Relaxed surfaces of In2GeCdAs4 (I-4)

Miller indices refer to the conventional cell with roughly a = 6.0 Å, c = 11.9 Å. A slab's termination, or an adsorbate's site, needn't be the most stable one. Unless it was free, the lattice is the bulk crystal's, which may come from another functional.

A (110) slab with As2CdIn beyond the crystal's formula (As14Cd4Ge3In7), relaxed in r2SCAN+rVV10:
28
Lattice="7.3082 0 0 -2.4399 6.8889 0 0 0 27.2984" pbc="T T F"
As 1.4 4.154 6.966
As 6.266 0.759 7.282
Cd 1.439 6.629 7.736
In -0.894 3.337 7.764
Ge 7.216 0.069 9.387
As 2.246 0.85 9.417
In 2.302 3.523 9.351
As 4.788 4.496 9.417
As 6.081 0.871 11.417
In 3.58 0.063 11.543
Cd 6.009 3.488 11.519
As 1.189 4.32 11.662
In 7.24 0.048 13.649
Ge 2.352 3.503 13.649
As 4.681 4.272 13.63
As 2.404 1.051 13.668
As 1.193 4.326 15.636
Cd 3.586 0.06 15.78
In 6.004 3.493 15.755
As 6.078 0.866 15.882
Ge 7.212 0.064 17.912
As 2.229 0.875 17.881
In 2.316 3.543 17.948
As 4.817 4.488 17.882
In 1.424 6.618 19.534
Cd -0.9 3.319 19.562
As 6.245 0.729 20.016
As 1.42 4.182 20.332

A (110) slab with As4Cd2In4 beyond the crystal's formula (As20Cd6Ge4In12), relaxed in r2SCAN+rVV10:
42
Lattice="8.4355 0 0 0 11.9366 0 0 0 27.0333" pbc="T T F"
In 2.01 11.351 8.235
As 8.396 7.29 8.874
As 4.126 1.345 8.952
As 4.243 7.332 9.277
As 0.103 1.385 9.353
Cd 2.018 8.64 9.614
Cd 6.251 2.664 9.669
In 6.429 8.668 9.718
In 2.235 2.832 9.83
In 8.383 6.205 11.268
In 4.203 0.186 11.369
As 6.198 4.65 11.354
Ge 4.245 6.167 11.379
As 1.994 10.614 11.425
As 6.445 10.689 11.362
Ge 0.023 0.15 11.456
As 2.211 4.798 11.453
As 0.002 1.599 13.421
As 4.283 7.518 13.434
Cd 2.109 3.164 13.517
In 6.327 3.168 13.517
In 2.109 8.979 13.517
Cd 6.327 9.179 13.517
As 4.215 1.599 13.612
As 8.37 7.518 13.599
Ge 4.194 0.15 15.577
As 2.007 4.798 15.58
As 2.224 10.614 15.609
In 0.015 0.186 15.664
As 6.455 4.65 15.679
Ge 8.408 6.167 15.655
As 6.208 10.689 15.671
In 4.27 6.205 15.766
In 1.983 2.832 17.204
In 6.224 8.668 17.315
Cd 6.403 2.664 17.364
Cd 2.199 8.64 17.419
As 4.114 1.385 17.681
As 8.41 7.332 17.756
As 0.092 1.345 18.082
As 4.257 7.29 18.159
In 2.208 11.351 18.798

A (110) slab with As2Cd2In2 beyond the crystal's formula (As18Cd6Ge4In10), relaxed in r2SCAN+rVV10:
38
Lattice="8.4355 0 0 0 11.9366 0 0 0 23.0806" pbc="T T F"
As 8.336 7.243 6.996
As 0.324 1.217 7.145
As 4.2 7.254 7.231
Cd 1.991 8.554 7.71
In 6.338 8.628 7.767
Cd 7.194 3.059 7.866
In 2.556 2.29 8.191
Ge 0.017 0.073 9.287
As 2.208 4.66 9.313
Ge 4.159 6.133 9.345
As 6.347 10.735 9.326
In 8.398 6.178 9.397
As 2.003 10.565 9.376
In 4.126 0.286 9.502
As 6.158 4.67 9.506
As 0.061 1.547 11.239
As 4.254 7.523 11.387
In 6.327 3.003 11.54
Cd 2.109 3.266 11.54
In 2.109 9.053 11.54
Cd 6.327 9.211 11.54
As 8.399 7.523 11.694
As 4.157 1.547 11.842
In 0.092 0.286 13.578
As 6.495 4.67 13.575
Ge 0.059 6.133 13.735
In 4.256 6.178 13.684
As 2.215 10.565 13.705
Ge 4.201 0.073 13.793
As 2.01 4.66 13.767
As 6.306 10.735 13.754
In 1.662 2.29 14.89
Cd 5.459 3.059 15.215
In 6.315 8.628 15.314
Cd 2.227 8.554 15.37
As 0.018 7.254 15.85
As 3.894 1.217 15.935
As 4.317 7.243 16.085

A (110) slab with As2GeIn beyond the crystal's formula (As14Cd3Ge4In7), relaxed in r2SCAN+rVV10:
28
Lattice="7.3082 0 0 -2.4399 6.8889 0 0 0 27.0429" pbc="T T F"
As 4.908 4.469 6.775
As 2.356 0.709 6.929
In 2.748 3.248 7.707
Ge -2.141 6.626 7.765
Cd 5.94 3.587 9.097
In 3.632 0.043 9.196
As 6.115 0.931 9.199
As 1.154 4.312 9.493
In 7.282 0.049 11.434
As 2.448 1.027 11.365
As 4.701 4.267 11.358
Ge 2.364 3.484 11.458
As 1.191 4.327 13.416
Cd 3.579 0.053 13.521
In 6.014 3.497 13.521
As 6.061 0.877 13.627
Ge 7.248 0.052 15.585
In 2.38 3.453 15.609
As 2.283 0.794 15.678
As 4.85 4.477 15.684
As 6.063 0.917 17.55
In 3.606 0.007 17.847
As 1.158 4.259 17.844
Cd 5.905 3.536 17.946
Ge 2.782 3.25 19.277
In -2.15 6.659 19.336
As 2.552 0.987 20.114
As 4.728 4.215 20.268

A (110) slab with In2 beyond the crystal's formula (As24Cd6Ge6In14), relaxed in r2SCAN+rVV10:
50
Lattice="8.4355 0 0 0 11.9366 0 0 0 31.2511" pbc="T T F"
As 4.219 1.241 8.871
In 0.046 10.448 9.1
As 8.426 1.348 9.535
In 2.267 2.593 9.766
Cd 6.15 2.656 9.761
Ge 4.295 6.434 11.085
In 4.269 0.014 11.224
As 2.377 4.728 11.259
As 6.575 10.545 11.273
As 1.905 10.583 11.338
As 6.156 4.693 11.369
Ge 8.419 0.177 11.684
In 0.061 5.698 11.867
As 4.221 7.469 13.349
Cd 2.223 3.183 13.439
Cd 6.255 9.087 13.432
As 0.044 1.703 13.549
In 6.264 3.114 13.524
In 2.169 9.061 13.477
As 4.213 1.47 13.558
As 8.422 7.564 13.694
In 0 0.101 15.626
Ge 4.218 0.13 15.626
As 2.014 4.665 15.602
As 6.421 4.665 15.649
Ge 0 6.078 15.626
In 4.218 6.166 15.626
As 2.239 10.599 15.642
As 6.197 10.599 15.609
As 0.014 7.564 17.557
As 4.222 1.47 17.693
As 8.391 1.703 17.703
In 2.171 3.114 17.727
Cd 6.213 3.183 17.813
Cd 2.18 9.087 17.819
In 6.267 9.061 17.774
As 4.215 7.469 17.902
In 8.375 5.698 19.385
Ge 0.016 0.177 19.567
As 2.28 4.693 19.882
As 6.53 10.583 19.913
In 4.166 0.014 20.027
As 6.058 4.728 19.992
As 1.86 10.545 19.978
Ge 4.14 6.434 20.166
In 6.169 2.593 21.485
Cd 2.285 2.656 21.49
As 0.01 1.348 21.717
In 8.389 10.448 22.151
As 4.217 1.241 22.38

A (110) slab with Cd2In2 beyond the crystal's formula (As24Cd8Ge6In14), relaxed in r2SCAN+rVV10:
52
Lattice="8.4355 0 0 0 11.9366 0 0 0 31.2511" pbc="T T F"
In 0.311 10.933 8.486
As 4.163 1.215 8.892
As 8.426 1.51 9.553
In 2.311 2.672 9.836
Cd 6.059 2.674 9.79
Cd 8.28 8.611 10.158
As 6.568 10.542 11.195
In 4.212 11.895 11.239
In 8.415 6.165 11.346
As 1.853 10.512 11.275
As 2.221 4.715 11.427
As 6.199 4.68 11.416
Ge 4.222 6.138 11.372
Ge 8.415 0.153 11.6
As 4.249 7.562 13.346
Cd 6.366 9.124 13.418
As 0.016 1.605 13.518
Cd 2.18 3.07 13.545
In 6.286 3.072 13.549
In 2.079 9.031 13.483
As 4.227 1.422 13.562
As 8.412 7.467 13.674
In 0 0.041 15.626
Ge 4.218 0.07 15.626
As 2.036 4.67 15.613
As 6.4 4.67 15.638
Ge 0 6.06 15.626
In 4.218 6.189 15.626
As 2.244 10.555 15.629
As 6.192 10.555 15.622
As 0.024 7.467 17.577
As 4.209 1.422 17.689
As 8.419 1.605 17.733
In 2.149 3.072 17.702
Cd 6.256 3.07 17.706
In 6.357 9.031 17.769
Cd 2.069 9.124 17.833
As 4.187 7.562 17.905
Ge 0.02 0.153 19.651
As 2.236 4.68 19.835
As 6.215 4.715 19.824
Ge 4.214 6.138 19.879
In 0.021 6.165 19.905
As 6.582 10.512 19.976
In 4.224 11.895 20.012
As 1.868 10.542 20.056
Cd 0.156 8.611 21.093
In 6.124 2.672 21.415
Cd 2.376 2.674 21.461
As 0.01 1.51 21.698
As 4.272 1.215 22.359
In 8.124 10.933 22.765

A (110) slab with In2 beyond the crystal's formula (As24Cd6Ge6In14), relaxed in r2SCAN+rVV10:
50
Lattice="8.4355 0 0 0 11.9366 0 0 0 27.2984" pbc="T T F"
As 8.406 7.243 6.957
As 4.223 7.21 7.338
Cd 2.035 8.546 7.802
In 6.384 8.543 7.841
In 4.156 2.716 8.415
In 8.43 5.895 9.188
As 2.329 4.499 9.255
As 6.073 4.467 9.324
Ge 8.431 0.187 9.383
As 1.954 10.627 9.388
As 6.458 10.65 9.402
Ge 4.192 6.076 9.466
In 4.199 0.059 9.555
As 0.022 1.539 11.417
As 4.238 7.502 11.441
Cd 2.102 3.129 11.493
As 0.002 7.345 11.544
In 2.082 8.984 11.508
Cd 6.383 8.997 11.519
In 6.336 3.067 11.56
As 4.2 1.517 11.767
In 0 0.106 13.649
As 1.979 4.624 13.635
Ge 0 6.054 13.649
In 4.218 6.062 13.649
As 2.19 10.533 13.65
As 6.245 10.533 13.649
Ge 4.218 11.935 13.649
As 6.456 4.624 13.664
As 4.235 1.517 15.531
In 2.1 3.067 15.738
Cd 6.334 3.129 15.805
As 8.433 7.345 15.754
Cd 2.052 8.997 15.78
In 6.353 8.984 15.79
As 8.414 1.539 15.881
As 4.197 7.502 15.857
In 4.236 0.059 17.743
Ge 4.243 6.076 17.832
Ge 0.004 0.187 17.916
As 6.481 10.627 17.91
As 1.978 10.65 17.896
As 2.362 4.467 17.975
As 6.107 4.499 18.043
In 0.006 5.895 18.11
In 4.279 2.716 18.884
In 2.052 8.543 19.458
Cd 6.4 8.546 19.497
As 4.213 7.21 19.96
As 0.03 7.243 20.342

A (110) slab with As2Cd3GeIn2 beyond the crystal's formula (As22Cd8Ge6In12), relaxed in r2SCAN+rVV10:
48
Lattice="8.4355 0 0 0 11.9366 0 0 0 27.0333" pbc="T T F"
As 4.482 1.113 7.159
Cd 2.926 2.921 7.926
In 6.755 2.18 8.069
Cd 4.124 8.695 8.172
As 2.232 10.529 8.995
In 8.385 0.046 9.197
As 6.438 4.6 9.164
Ge 8.366 6.122 9.175
As 6.12 10.381 9.163
Ge 4.207 -0.001 9.33
In 4.234 6.154 9.254
As 1.97 4.708 9.42
As 0.022 7.461 11.246
Cd 2.076 9.115 11.236
As 4.262 1.477 11.295
Cd 6.345 3.086 11.383
In 6.337 9 11.41
As 8.419 1.437 11.521
In 2.119 2.981 11.478
As 4.187 7.487 11.57
Ge 0 0.031 13.517
In 4.218 0.017 13.517
As 2.222 4.618 13.545
As 6.214 4.618 13.488
In 0 6.088 13.517
Ge 4.218 6.056 13.517
As 1.97 10.521 13.473
As 6.465 10.521 13.56
As 0.017 1.437 15.513
As 4.248 7.487 15.463
In 6.317 2.981 15.556
In 2.098 9 15.623
As 4.174 1.477 15.738
Cd 2.091 3.086 15.65
As 8.414 7.461 15.788
Cd 6.36 9.115 15.798
As 6.466 4.708 17.614
Ge 4.229 -0.001 17.703
In 0.05 0.046 17.837
In 4.202 6.154 17.779
As 1.997 4.6 17.869
Ge 0.07 6.122 17.858
As 2.315 10.381 17.87
As 6.203 10.529 18.038
Cd 4.311 8.695 18.861
In 1.681 2.18 18.965
Cd 5.509 2.921 19.108
As 3.953 1.113 19.875

A (110) slab with As2CdIn3 beyond the crystal's formula (As10Cd3Ge2In7), relaxed in r2SCAN+rVV10:
22
Lattice="7.3082 0 0 -2.4399 6.8889 0 0 0 27.0333" pbc="T T F"
In 1.64 1.407 8.223
As 1.251 4.153 8.959
As 6.271 0.937 9.289
Cd 1.423 6.74 9.353
In -1.078 3.494 9.783
Ge 7.215 0.159 11.417
As 2.287 0.838 11.359
In 2.218 3.506 11.365
As 4.624 4.604 11.429
As 6.034 0.981 13.409
In 3.6 0.038 13.517
Cd 5.873 3.596 13.517
As 1.084 4.318 13.624
Ge 2.253 3.479 15.617
As 4.507 4.437 15.605
In 7.178 0.183 15.668
As 2.408 1.009 15.674
In 6.089 3.294 17.25
As 1.205 4.109 17.745
Cd 1.425 6.742 17.68
As 6.245 0.879 18.075
In 1.655 1.429 18.81

A (110) slab with Ge2 beyond the crystal's formula (As24Cd6Ge8In12), relaxed in r2SCAN+rVV10:
50
Lattice="8.4355 0 0 0 11.9366 0 0 0 31.2511" pbc="T T F"
As 4.223 7.104 9.148
As 0.067 7.275 9.305
Ge 0.014 4.71 9.381
In 6.278 8.475 9.832
Cd 2.265 8.59 9.882
Ge 0.072 0.443 11.087
As 2.088 4.499 11.147
As 6.31 4.542 11.236
As 6.554 10.686 11.196
Ge 4.167 5.946 11.285
As 1.963 10.67 11.379
In 0.022 6.162 11.815
In 4.282 11.751 11.857
As 4.241 7.404 13.316
As 0.005 1.393 13.383
Cd 1.948 3.125 13.413
Cd 6.203 9.168 13.378
In 6.484 3.105 13.464
In 2.23 9.093 13.527
As 4.214 1.714 13.663
As 8.408 7.747 13.814
In 0 0.029 15.626
Ge 4.218 0.243 15.626
As 1.952 4.64 15.605
As 6.483 4.64 15.646
Ge 0 6.128 15.626
In 4.218 6.06 15.626
As 6.116 10.628 15.578
As 2.319 10.628 15.673
As 0.027 7.747 17.437
As 4.222 1.714 17.588
In 6.206 9.093 17.724
In 1.952 3.105 17.787
Cd 6.488 3.125 17.838
As 8.431 1.393 17.868
As 4.195 7.404 17.935
Cd 2.233 9.168 17.874
In 8.414 6.162 19.436
In 4.154 11.751 19.394
As 6.473 10.67 19.872
As 2.125 4.542 20.015
Ge 4.268 5.946 19.966
As 6.347 4.499 20.104
As 1.881 10.686 20.055
Ge 8.363 0.443 20.164
In 2.158 8.475 21.419
Cd 6.171 8.59 21.369
Ge 8.421 4.71 21.87
As 8.368 7.275 21.946
As 4.212 7.104 22.103

A (110) slab with As2Cd2GeIn beyond the crystal's formula (As10Cd4Ge3In5), relaxed in r2SCAN+rVV10:
22
Lattice="7.3082 0 0 -2.4399 6.8889 0 0 0 27.0333" pbc="T T F"
Cd 0.391 5.06 8.295
As 2.411 0.93 8.875
As 4.915 4.345 9.045
Ge 2.433 3.499 9.196
In -2.238 6.854 9.815
Cd 3.436 0.028 11.208
In -1.194 3.617 11.344
As 1.377 4.266 11.311
As 5.91 0.977 11.589
Ge 7.163 0.102 13.517
As 2.235 0.745 13.486
In 2.489 3.406 13.517
As 4.912 4.534 13.547
As 5.92 0.992 15.444
As 1.306 4.167 15.723
In 1.061 6.807 15.689
Cd 5.989 3.641 15.825
In -2.339 6.711 17.218
Ge 2.383 3.427 17.837
As 2.413 0.806 17.989
As 4.796 4.306 18.159
Cd 0.229 4.831 18.739
